Relaxed crystal structures

La2SbO (P4/nmm), relaxed in r2SCAN+rVV10:
{"group": "P4/nmm", "origin": 2, "cell": {"a": 4.711, "c": 9.264}, "sites": [["La", "2a", 0.75, 0.25, 0], ["La", "2c", 0.25, 0.25, 0.3449], ["Sb", "2c", 0.25, 0.25, 0.7064], ["O", "2c", 0.25, 0.25, 0.0859]]}

La4SiO2 (Cmcm), relaxed in r2SCAN+rVV10:
{"group": "Cmcm", "cell": {"a": 3.998, "b": 12.472, "c": 12.589}, "sites": [["La", "4a", 0, 0, 0], ["La", "4c", 0, 0.4319, 0.25], ["La", "8f", 0, 0.2677, 0.6066], ["Si", "4c", 0, 0.111, 0.25], ["O", "8f", 0, 0.3744, 0.0589]]}

La4Zn2O (I4/mmm), relaxed in r2SCAN+rVV10:
{"group": "I4/mmm", "cell": {"a": 5.035, "c": 14.685}, "sites": [["La", "4c", 0, 0.5, 0], ["La", "4e", 0, 0, 0.1843], ["Zn", "4e", 0, 0, 0.3809], ["O", "2a", 0, 0, 0]]}
